Relaxed structures: P6422 TaSi2(10-10) on Fm-3m Cu(111)

3 cells of TaSi2(10-10) on 17 of Cu(111), with [0001] along [2-31]; the film is strained by +2.6% and −2.4% in the plane and +0.0% along its normal. The learned potential PET-MAD placed the film on the substrate, for up to three pairs of terminations. DFT then relaxed up to 6 Å on each side of the interface, with the rest of the substrate held and the rest of the film rigid, and the same atoms of each slab alone.

The interface (102 Cu, 54 Si and 27 Ta atoms), relaxed in r2SCAN+rVV10:
183
Lattice="-1.262 6.5574 0 -13.8817 -2.1858 0 0 0 38.4" pbc="T T F"
Cu -12.619 -1.462 7.635
Cu -10.095 -1.462 7.635
Cu -13.881 0.724 7.635
Cu -11.357 0.724 7.635
Cu -8.833 0.724 7.635
Cu -6.309 0.724 7.635
Cu -3.785 0.724 7.635
Cu -1.261 0.724 7.635
Cu -12.619 2.91 7.635
Cu -10.095 2.91 7.635
Cu -7.571 2.909 7.635
Cu -5.047 2.91 7.635
Cu -2.523 2.909 7.635
Cu -8.833 5.095 7.635
Cu -6.309 5.095 7.635
Cu -3.785 5.095 7.635
Cu -1.261 5.095 7.635
Cu -13.882 -0.734 9.662
Cu -11.358 -0.734 9.662
Cu -8.834 -0.734 9.662
Cu -6.31 -0.734 9.662
Cu -12.62 1.452 9.662
Cu -10.096 1.452 9.662
Cu -7.572 1.452 9.662
Cu -5.048 1.452 9.662
Cu -2.524 1.452 9.662
Cu -13.882 3.638 9.662
Cu -11.358 3.638 9.662
Cu -8.834 3.638 9.662
Cu -6.31 3.638 9.662
Cu -3.786 3.638 9.662
Cu -1.262 3.638 9.662
Cu -5.048 5.824 9.662
Cu -2.524 5.824 9.662
Cu -13.877 -2.184 11.695
Cu -12.615 0.002 11.695
Cu -10.091 0.002 11.695
Cu -7.567 0.002 11.695
Cu -5.043 0.002 11.695
Cu -2.519 0.002 11.695
Cu -13.877 2.188 11.695
Cu -11.353 2.188 11.695
Cu -8.829 2.188 11.695
Cu -6.305 2.188 11.695
Cu -3.781 2.188 11.695
Cu -1.257 2.188 11.695
Cu -12.615 4.374 11.695
Cu -10.091 4.374 11.695
Cu -7.567 4.374 11.695
Cu -5.043 4.374 11.695
Cu -2.519 4.374 11.695
Cu -12.644 -1.469 13.727
Cu -10.103 -1.462 13.724
Cu -11.346 0.741 13.74
Cu -6.308 0.744 13.721
Cu -3.791 0.738 13.748
Cu -1.271 0.722 13.735
Cu -8.831 0.762 13.735
Cu -12.602 2.94 13.732
Cu -8.849 5.09 13.698
Cu -6.266 5.074 13.714
Cu -3.763 5.089 13.709
Cu -13.883 0.733 13.773
Cu -10.079 2.935 13.778
Cu -5.048 2.918 13.825
Cu -2.505 2.924 13.791
Cu -7.55 2.957 13.797
Cu -1.229 5.079 13.772
Cu -6.276 -0.817 15.604
Cu -11.391 -0.761 15.706
Cu -8.858 -0.723 15.691
Cu -12.59 1.541 15.739
Cu -4.997 5.785 15.726
Cu -2.498 5.776 15.742
Cu -13.925 -0.745 15.772
Cu -5.09 1.414 15.837
Cu -10.103 1.505 15.819
Cu -7.546 1.501 15.759
Cu -2.516 1.453 15.787
Cu -13.824 3.625 15.841
Cu -3.754 3.681 15.831
Cu -11.345 3.662 15.859
Cu -8.787 3.662 15.905
Cu -1.204 3.645 15.991
Cu -6.258 3.64 16.123
Cu -7.462 -0.127 17.524
Cu -5.085 -0.308 17.642
Cu -12.621 0.119 17.59
Cu -10.197 -0.054 17.686
Cu -3.832 2.218 17.713
Cu -1.266 6.46 17.722
Cu -2.514 -0.069 17.767
Cu -8.814 2.023 17.877
Cu -10.085 4.38 17.854
Cu -11.338 2.222 18.048
Cu -1.362 2.103 18.064
Cu -2.519 4.348 18.071
Cu -12.648 4.384 18.138
Cu -6.27 1.964 18.279
Cu -13.913 2.118 18.345
Cu -7.627 4.199 18.314
Cu -4.979 4.305 18.347
Ta -13.288 -0.833 19.739
Ta -8.643 -0.106 19.703
Ta -4.114 0.686 19.724
Si -3.295 3.066 20.001
Si -1.538 5.555 20.019
Si -12.428 1.531 20.121
Si -7.933 2.345 20.077
Si -10.822 4.054 20.053
Si -6.284 4.935 20.171
Si -1.765 1.021 20.597
Si -10.954 -0.462 20.704
Si -6.412 0.336 20.825
Ta -0.946 3.39 21.419
Ta -3.869 5.225 21.432
Ta -10.206 1.931 21.494
Ta -5.577 2.691 21.454
Ta -13.119 3.764 21.455
Ta -8.497 4.482 21.489
Si -8.719 -0.067 22.349
Si -4.079 0.683 22.349
Si -13.344 -0.793 22.35
Si -12.603 1.58 22.883
Si -7.973 2.307 22.903
Si -3.333 3.05 22.873
Si -10.725 4.114 22.902
Si -6.08 4.855 22.905
Si -1.472 5.567 22.873
Ta -11.028 -0.431 23.602
Ta -6.397 0.302 23.609
Ta -1.772 1.03 23.595
Si -10.233 1.965 24.205
Si -5.594 2.697 24.191
Si -0.974 3.423 24.185
Si -13.1 3.736 24.192
Si -8.466 4.466 24.205
Si -3.833 5.197 24.188
Si -13.343 -0.792 24.891
Si -8.715 -0.063 24.895
Si -4.082 0.667 24.893
Ta -12.595 1.588 25.636
Ta -7.968 2.317 25.636
Ta -3.341 3.045 25.636
Ta -10.721 4.115 25.638
Ta -6.094 4.844 25.638
Ta -1.467 5.573 25.638
Si -11.028 -0.428 26.378
Si -6.401 0.301 26.378
Si -1.774 1.029 26.378
Si -10.313 1.922 27.02
Si -5.686 2.65 27.02
Si -1.059 3.379 27.02
Si -13.004 3.782 27.018
Si -8.377 4.511 27.018
Si -3.749 5.239 27.018
Ta -13.344 -0.793 27.646
Ta -8.717 -0.064 27.646
Ta -4.089 0.664 27.646
Si -12.516 1.605 28.289
Si -7.889 2.333 28.289
Si -3.262 3.062 28.289
Si -10.803 4.098 28.295
Si -6.176 4.826 28.295
Si -1.548 5.555 28.295
Si -11.029 -0.427 29.053
Si -6.402 0.301 29.053
Si -1.774 1.03 29.053
Ta -10.219 1.961 29.716
Ta -5.591 2.689 29.716
Ta -0.964 3.418 29.716
Ta -13.095 3.736 29.716
Ta -8.467 4.464 29.716
Ta -3.84 5.193 29.716
Si -13.345 -0.801 30.391
Si -8.718 -0.072 30.391
Si -4.091 0.656 30.391
Si -12.393 1.394 30.882
Si -7.765 2.122 30.882
Si -3.138 2.851 30.882
Si -10.921 4.294 30.893
Si -6.293 5.023 30.893
Si -1.666 5.752 30.893

The strained slab of P6422 TaSi2(10-10) alone (54 Si and 27 Ta atoms), relaxed in r2SCAN+rVV10:
81
Lattice="-1.262 6.5574 0 -13.8817 -2.1858 0 0 0 25.6" pbc="T T F"
Ta -13.313 -0.78 7.17
Ta -8.687 -0.046 7.17
Ta -4.059 0.68 7.171
Si -12.618 1.551 7.574
Si -7.991 2.286 7.57
Si -3.362 3.01 7.574
Si -10.646 4.177 7.562
Si -6.021 4.905 7.562
Si -1.39 5.628 7.559
Si -10.999 -0.413 8.195
Si -6.372 0.314 8.196
Si -1.744 1.045 8.196
Ta -10.249 1.951 8.973
Ta -5.622 2.678 8.973
Ta -0.995 3.409 8.973
Ta -13.015 3.782 8.971
Ta -8.388 4.51 8.972
Ta -3.761 5.24 8.97
Si -13.314 -0.776 9.771
Si -8.687 -0.047 9.771
Si -4.059 0.681 9.771
Si -12.61 1.578 10.362
Si -7.983 2.307 10.362
Si -3.356 3.036 10.362
Si -10.654 4.157 10.362
Si -6.026 4.884 10.362
Si -1.399 5.614 10.362
Ta -11.001 -0.41 11.047
Ta -6.374 0.318 11.047
Ta -1.747 1.047 11.047
Si -10.207 1.983 11.678
Si -5.58 2.711 11.678
Si -0.953 3.44 11.678
Si -13.056 3.753 11.676
Si -8.428 4.481 11.676
Si -3.801 5.21 11.676
Si -13.315 -0.776 12.36
Si -8.688 -0.047 12.36
Si -4.06 0.682 12.36
Ta -12.568 1.604 13.114
Ta -7.94 2.332 13.114
Ta -3.313 3.061 13.114
Ta -10.693 4.131 13.116
Ta -6.066 4.86 13.116
Ta -1.439 5.588 13.116
Si -11 -0.412 13.856
Si -6.373 0.316 13.856
Si -1.746 1.045 13.856
Si -10.285 1.937 14.498
Si -5.658 2.666 14.498
Si -1.031 3.394 14.498
Si -12.976 3.798 14.496
Si -8.349 4.526 14.496
Si -3.722 5.255 14.496
Ta -13.316 -0.777 15.124
Ta -8.689 -0.049 15.124
Ta -4.062 0.68 15.124
Si -12.488 1.62 15.767
Si -7.861 2.349 15.767
Si -3.234 3.077 15.767
Si -10.775 4.113 15.773
Si -6.148 4.842 15.773
Si -1.521 5.57 15.773
Si -11.001 -0.412 16.531
Si -6.374 0.317 16.531
Si -1.746 1.045 16.531
Ta -10.191 1.976 17.194
Ta -5.564 2.705 17.194
Ta -0.936 3.433 17.194
Ta -13.067 3.751 17.194
Ta -8.44 4.48 17.194
Ta -3.812 5.208 17.194
Si -13.318 -0.785 17.869
Si -8.69 -0.057 17.869
Si -4.063 0.672 17.869
Si -12.365 1.409 18.36
Si -7.737 2.138 18.36
Si -3.11 2.867 18.36
Si -10.893 4.31 18.371
Si -6.266 5.038 18.371
Si -1.638 5.767 18.371

The interface (102 Cu, 54 Si and 27 Ta atoms), relaxed in r2SCAN+rVV10:
183
Lattice="-1.262 6.5574 0 -13.8817 -2.1858 0 0 0 38.4" pbc="T T F"
Cu -12.619 -1.462 7.676
Cu -10.095 -1.462 7.676
Cu -13.881 0.724 7.676
Cu -11.357 0.724 7.676
Cu -8.833 0.724 7.676
Cu -6.309 0.724 7.676
Cu -3.785 0.724 7.676
Cu -1.261 0.724 7.676
Cu -12.619 2.91 7.676
Cu -10.095 2.91 7.676
Cu -7.571 2.909 7.676
Cu -5.047 2.91 7.676
Cu -2.523 2.909 7.676
Cu -8.833 5.095 7.676
Cu -6.309 5.095 7.676
Cu -3.785 5.095 7.676
Cu -1.261 5.095 7.676
Cu -13.882 -0.734 9.704
Cu -11.358 -0.734 9.704
Cu -8.834 -0.734 9.704
Cu -6.31 -0.734 9.704
Cu -12.62 1.452 9.704
Cu -10.096 1.452 9.704
Cu -7.572 1.452 9.704
Cu -5.048 1.452 9.704
Cu -2.524 1.452 9.704
Cu -13.882 3.638 9.704
Cu -11.358 3.638 9.704
Cu -8.834 3.638 9.704
Cu -6.31 3.638 9.704
Cu -3.786 3.638 9.704
Cu -1.262 3.638 9.704
Cu -5.048 5.824 9.704
Cu -2.524 5.824 9.704
Cu -13.877 -2.184 11.736
Cu -12.615 0.002 11.736
Cu -10.091 0.002 11.736
Cu -7.567 0.002 11.736
Cu -5.043 0.002 11.736
Cu -2.519 0.002 11.736
Cu -13.877 2.188 11.736
Cu -11.353 2.188 11.736
Cu -8.829 2.188 11.736
Cu -6.305 2.188 11.736
Cu -3.781 2.188 11.736
Cu -1.257 2.188 11.736
Cu -12.615 4.374 11.736
Cu -10.091 4.374 11.736
Cu -7.567 4.374 11.736
Cu -5.043 4.374 11.736
Cu -2.519 4.374 11.736
Cu -12.619 -1.449 13.778
Cu -10.099 -1.436 13.784
Cu -11.388 0.737 13.778
Cu -6.314 0.711 13.774
Cu -3.77 0.716 13.794
Cu -1.249 0.714 13.775
Cu -13.888 0.758 13.783
Cu -8.839 0.764 13.773
Cu -12.615 2.935 13.782
Cu -10.108 2.934 13.763
Cu -7.541 2.914 13.78
Cu -5.039 2.91 13.803
Cu -2.513 2.905 13.816
Cu -8.841 5.116 13.767
Cu -6.306 5.093 13.822
Cu -3.782 5.089 13.791
Cu -1.26 5.098 13.803
Cu -8.801 3.633 15.735
Cu -13.877 -0.657 15.773
Cu -11.37 -0.708 15.837
Cu -8.853 -0.646 15.795
Cu -7.541 1.445 15.836
Cu -5.067 1.389 15.785
Cu -2.457 1.403 15.841
Cu -10.176 1.475 15.775
Cu -13.861 3.673 15.829
Cu -11.364 3.685 15.841
Cu -2.529 5.792 15.845
Cu -6.35 -0.789 15.859
Cu -12.641 1.543 15.853
Cu -6.278 3.611 15.923
Cu -3.764 3.625 15.852
Cu -1.257 3.662 15.915
Cu -5.019 5.787 15.878
Cu -13.884 -2.028 17.701
Cu -3.802 2.021 17.703
Cu -8.967 2.163 17.675
Cu -9.955 4.444 17.675
Cu -5.071 -0.131 17.828
Cu -12.622 0.122 17.804
Cu -10.114 0.086 17.928
Cu -2.523 -0.076 18.033
Cu -7.59 -0.03 17.961
Cu -6.26 2.028 18.013
Cu -1.27 2.247 18.034
Cu -13.963 2.341 18.041
Cu -11.418 2.397 18.04
Cu -4.961 4.216 18.042
Cu -12.656 4.529 18.017
Cu -7.523 4.153 18.062
Cu -2.528 4.364 18.058
Si -8.102 2.231 19.697
Si -3.527 2.957 19.712
Si -10.816 4.255 19.692
Si -1.51 5.76 19.711
Si -12.774 1.353 19.754
Si -6.141 5.173 19.765
Si -11.209 -0.443 20.004
Si -6.441 0.403 20.019
Si -1.884 1.077 20.05
Ta -10.417 1.917 20.865
Ta -5.803 2.76 20.9
Ta -1.191 3.419 20.888
Ta -13.115 3.761 20.896
Ta -8.502 4.59 20.861
Ta -3.843 5.293 20.89
Si -13.446 -0.772 21.571
Si -8.827 -0.024 21.581
Si -4.209 0.735 21.575
Si -12.762 1.585 22.322
Si -8.139 2.342 22.283
Si -3.508 3.068 22.311
Si -10.781 4.172 22.28
Si -6.155 4.932 22.326
Si -1.525 5.638 22.312
Ta -11.139 -0.395 22.949
Ta -1.887 1.073 22.944
Ta -6.516 0.355 22.95
Si -10.346 1.993 23.591
Si -5.726 2.731 23.597
Si -1.095 3.45 23.6
Si -13.189 3.785 23.596
Si -8.57 4.522 23.589
Si -3.939 5.254 23.601
Si -13.453 -0.752 24.226
Si -8.828 -0.021 24.223
Si -4.201 0.712 24.228
Ta -12.709 1.63 25.015
Ta -8.081 2.359 25.015
Ta -3.454 3.088 25.015
Ta -10.834 4.158 25.017
Ta -6.207 4.887 25.017
Ta -1.58 5.615 25.017
Si -11.141 -0.385 25.753
Si -6.513 0.343 25.753
Si -1.886 1.072 25.753
Si -10.441 1.978 26.419
Si -5.813 2.706 26.419
Si -1.186 3.435 26.419
Si -13.103 3.812 26.415
Si -8.476 4.541 26.415
Si -3.849 5.269 26.415
Ta -13.457 -0.751 27.03
Ta -8.829 -0.023 27.03
Ta -4.202 0.706 27.03
Si -12.662 1.624 27.728
Si -8.035 2.352 27.728
Si -3.408 3.081 27.728
Si -10.883 4.161 27.728
Si -6.256 4.89 27.728
Si -1.629 5.618 27.728
Si -11.14 -0.383 28.277
Si -6.513 0.346 28.277
Si -1.886 1.074 28.277
Ta -10.396 1.998 29.121
Ta -5.769 2.727 29.121
Ta -1.141 3.455 29.121
Ta -13.148 3.79 29.119
Ta -8.52 4.519 29.119
Ta -3.893 5.247 29.119
Si -13.459 -0.751 29.837
Si -8.831 -0.022 29.837
Si -4.204 0.706 29.837
Si -12.615 1.637 30.555
Si -7.988 2.365 30.555
Si -3.36 3.094 30.555
Si -10.927 4.143 30.561
Si -6.3 4.871 30.561
Si -1.673 5.6 30.561
Ta -11.146 -0.393 30.864
Ta -6.519 0.336 30.864
Ta -1.892 1.065 30.864

The strained slab of P6422 TaSi2(10-10) alone (54 Si and 27 Ta atoms), relaxed in r2SCAN+rVV10:
81
Lattice="-1.262 6.5574 0 -13.8817 -2.1858 0 0 0 25.6" pbc="T T F"
Si -12.766 1.368 7.17
Si -8.138 2.097 7.169
Si -3.511 2.826 7.17
Si -10.769 4.417 7.169
Si -6.141 5.146 7.169
Si -1.514 5.875 7.17
Si -11.137 -0.386 7.679
Si -6.51 0.343 7.679
Si -1.883 1.071 7.679
Ta -10.427 1.991 8.352
Ta -5.8 2.72 8.352
Ta -1.173 3.448 8.352
Ta -13.107 3.793 8.352
Ta -8.48 4.522 8.352
Ta -3.853 5.251 8.352
Si -13.45 -0.751 9.02
Si -8.823 -0.022 9.02
Si -4.196 0.706 9.02
Si -12.749 1.596 9.742
Si -8.122 2.325 9.742
Si -3.495 3.053 9.742
Si -10.785 4.187 9.742
Si -6.158 4.916 9.742
Si -1.531 5.644 9.742
Ta -11.136 -0.387 10.434
Ta -6.509 0.341 10.434
Ta -1.882 1.07 10.434
Si -10.339 1.993 11.044
Si -5.712 2.722 11.044
Si -1.085 3.45 11.044
Si -13.194 3.789 11.044
Si -8.566 4.518 11.044
Si -3.939 5.247 11.044
Si -13.45 -0.752 11.703
Si -8.822 -0.023 11.703
Si -4.195 0.706 11.703
Ta -12.703 1.627 12.476
Ta -8.076 2.356 12.476
Ta -3.449 3.085 12.476
Ta -10.829 4.155 12.478
Ta -6.202 4.883 12.478
Ta -1.574 5.612 12.478
Si -11.135 -0.388 13.213
Si -6.508 0.34 13.213
Si -1.881 1.069 13.213
Si -10.435 1.975 13.88
Si -5.808 2.703 13.88
Si -1.181 3.432 13.88
Si -13.098 3.809 13.875
Si -8.47 4.538 13.875
Si -3.843 5.266 13.875
Ta -13.451 -0.754 14.49
Ta -8.824 -0.026 14.49
Ta -4.197 0.703 14.49
Si -12.657 1.621 15.188
Si -8.029 2.349 15.188
Si -3.402 3.078 15.188
Si -10.878 4.158 15.188
Si -6.251 4.887 15.188
Si -1.624 5.615 15.188
Si -11.135 -0.386 15.737
Si -6.507 0.343 15.737
Si -1.88 1.071 15.737
Ta -10.39 1.995 16.581
Ta -5.763 2.724 16.581
Ta -1.136 3.452 16.581
Ta -13.142 3.787 16.579
Ta -8.515 4.516 16.579
Ta -3.888 5.244 16.579
Si -13.453 -0.754 17.297
Si -8.826 -0.025 17.297
Si -4.199 0.703 17.297
Si -12.609 1.634 18.015
Si -7.982 2.362 18.015
Si -3.355 3.091 18.015
Si -10.922 4.14 18.021
Si -6.295 4.868 18.021
Si -1.667 5.597 18.021
Ta -11.141 -0.396 18.325
Ta -6.513 0.333 18.325
Ta -1.886 1.062 18.325
